Relaxed structures: P42/mnm IrO2(110) on P6322 SrTa4O11(10-12)

5 cells of IrO2(110) on 1 of SrTa4O11(10-12), with [1-10] along [1-210]; the film is strained by +3.9% and −1.2% in the plane and −1.0% along its normal. The learned potential PET-MAD placed the film on the substrate, for up to three pairs of terminations. DFT then relaxed up to 6 Å on each side of the interface, with the rest of the substrate held and the rest of the film rigid, and the same atoms of each slab alone.

The slab of P6322 SrTa4O11(10-12) alone (110 O, 10 Sr and 40 Ta atoms), relaxed in r2SCAN+rVV10:
160
Lattice="6.2434 0 0 0 16.4144 0 0 0 34.56" pbc="T T F"
O 3.864 9.613 6.803
O 3.58 1.838 8.215
O 0.733 11.41 8.192
O 0.611 1.587 8.349
O 3.609 6.906 8.433
Ta 3.953 9.03 8.418
O 2.278 4.043 8.491
O 2.083 14.933 8.644
Ta 5.105 0.985 8.848
O 5.861 8.655 8.81
Sr 0.058 13.535 8.905
O 4.805 15.632 9.055
O 2.187 9.122 9.193
Ta 3.28 5.357 9.315
Ta 2.048 2.199 9.481
Ta 0.67 10.238 9.536
O 4.473 10.561 9.566
O 5.008 4.799 9.798
O 4.048 13.358 10.163
Ta 2.95 14.908 10.218
O 2.447 0.639 10.419
Sr 0.156 6.996 10.409
O 5.133 1.622 10.523
O 0.847 3.15 10.777
O 2.248 5.792 10.822
O 2.233 11.294 10.78
O 6.156 11.804 10.794
O 3.209 3.252 10.953
O 1.429 14.084 11.007
Ta 4.108 11.622 11.146
Ta 5.164 3.454 11.344
O 0.549 9.102 11.327
O 0.023 4.877 12.158
O 3.678 15.149 12.244
Ta 1.077 12.605 12.275
Ta 2.001 4.426 12.366
O 4.603 10.231 12.467
O 3.91 4.752 12.735
O 3.087 12.451 12.72
O 5.609 7.312 12.784
O 5.481 13.072 12.822
O 5.162 2.345 12.86
Sr 3.109 0.87 13.061
Ta 6.234 9.302 13.084
O 0.961 10.96 13.292
O 1.578 2.975 13.545
O 1.582 5.728 13.793
Ta 5.356 5.728 13.793
O 1.539 13.935 13.793
Ta 4.009 13.935 13.793
O 1.578 8.481 14.041
O 0.961 0.496 14.294
Ta 0 2.218 14.471
Sr 3.122 10.425 14.471
O 5.626 4.071 14.796
O 3.891 6.606 14.796
O 5.283 9.186 14.845
O 5.474 14.813 14.796
O 3.122 15.444 14.867
O 4.665 1.2 15.099
Ta 2.004 7.003 15.249
Ta 1.117 15.21 15.249
O 3.739 12.722 15.303
O 0 6.594 15.43
O 3.122 8.424 16.223
O 0.617 2.296 16.35
Ta 5.126 8.015 16.405
Ta 4.239 16.222 16.405
O 1.544 13.818 16.555
O 2.161 5.832 16.808
O 0 15.989 16.786
O 2.352 0.205 16.858
O 0.77 8.412 16.858
O 2.504 10.947 16.857
Sr 0 4.593 17.183
Ta 3.122 12.8 17.183
O 4.082 14.522 17.359
O 4.7 6.537 17.613
Ta 0.887 1.083 17.861
O 4.661 1.083 17.861
Ta 2.235 9.29 17.861
O 4.704 9.29 17.861
O 4.7 12.043 18.108
O 4.082 4.058 18.362
Ta 3.122 5.78 18.538
Sr 0 13.988 18.538
O 2.352 1.961 18.863
O 0 2.592 18.935
O 2.504 7.633 18.864
O 0.77 10.168 18.863
O 2.161 12.748 18.913
O 1.544 4.763 19.166
Ta 4.239 2.358 19.316
Ta 5.126 10.565 19.316
O 0.617 16.284 19.371
O 3.122 10.156 19.498
O 0 11.986 20.291
O 3.739 5.859 20.418
Ta 1.117 3.37 20.472
Ta 2.004 11.577 20.472
O 4.665 0.965 20.622
O 3.122 3.136 20.854
O 5.474 3.767 20.925
O 5.283 9.395 20.876
O 3.891 11.974 20.925
O 5.626 14.51 20.925
Sr 3.122 8.155 21.25
Ta 0 16.362 21.25
O 0.961 1.67 21.427
O 1.578 10.099 21.68
O 1.539 4.645 21.928
Ta 4.009 4.645 21.928
O 1.582 12.852 21.928
Ta 5.356 12.852 21.928
O 1.578 15.606 22.176
O 0.923 7.609 22.364
Ta 6.236 9.302 22.618
Sr 3.113 1.264 22.691
O 5.464 5.525 22.918
O 5.655 11.238 22.889
O 5.184 16.233 22.866
O 3.073 6.166 22.98
O 3.914 13.798 23.017
O 4.611 8.334 23.223
Ta 1.066 5.981 23.419
Ta 1.997 14.171 23.381
O 3.682 3.463 23.476
O 0.007 13.703 23.557
O 0.551 9.445 24.431
Ta 5.133 15.119 24.379
Ta 4.088 6.956 24.53
O 3.179 15.457 24.627
O 1.444 4.502 24.686
O 6.127 6.759 24.933
O 0.823 15.451 24.928
O 2.209 7.287 24.966
O 2.111 12.941 24.952
O 5.113 0.539 25.205
Sr 0.137 11.632 25.2
O 2.461 1.573 25.327
O 3.951 11.201 25.337
Ta 2.954 3.647 25.512
O 4.02 5.265 25.558
O 4.524 8.278 25.942
O 4.956 13.799 25.946
Ta 0.581 8.305 26.187
Ta 2.065 16.344 26.221
Ta 3.309 13.041 26.433
O 4.793 2.948 26.598
Sr 0.045 4.964 26.735
Ta 3.929 10.009 26.72
O 2.178 9.305 26.774
Ta 5.105 1.17 26.876
O 2.091 3.699 27.087
O 5.84 9.967 27.053
O 2.398 14.53 27.09
O 0.616 0.535 27.334
O 3.575 0.346 27.512
O 0.484 7.145 27.544
O 3.433 11.722 27.755
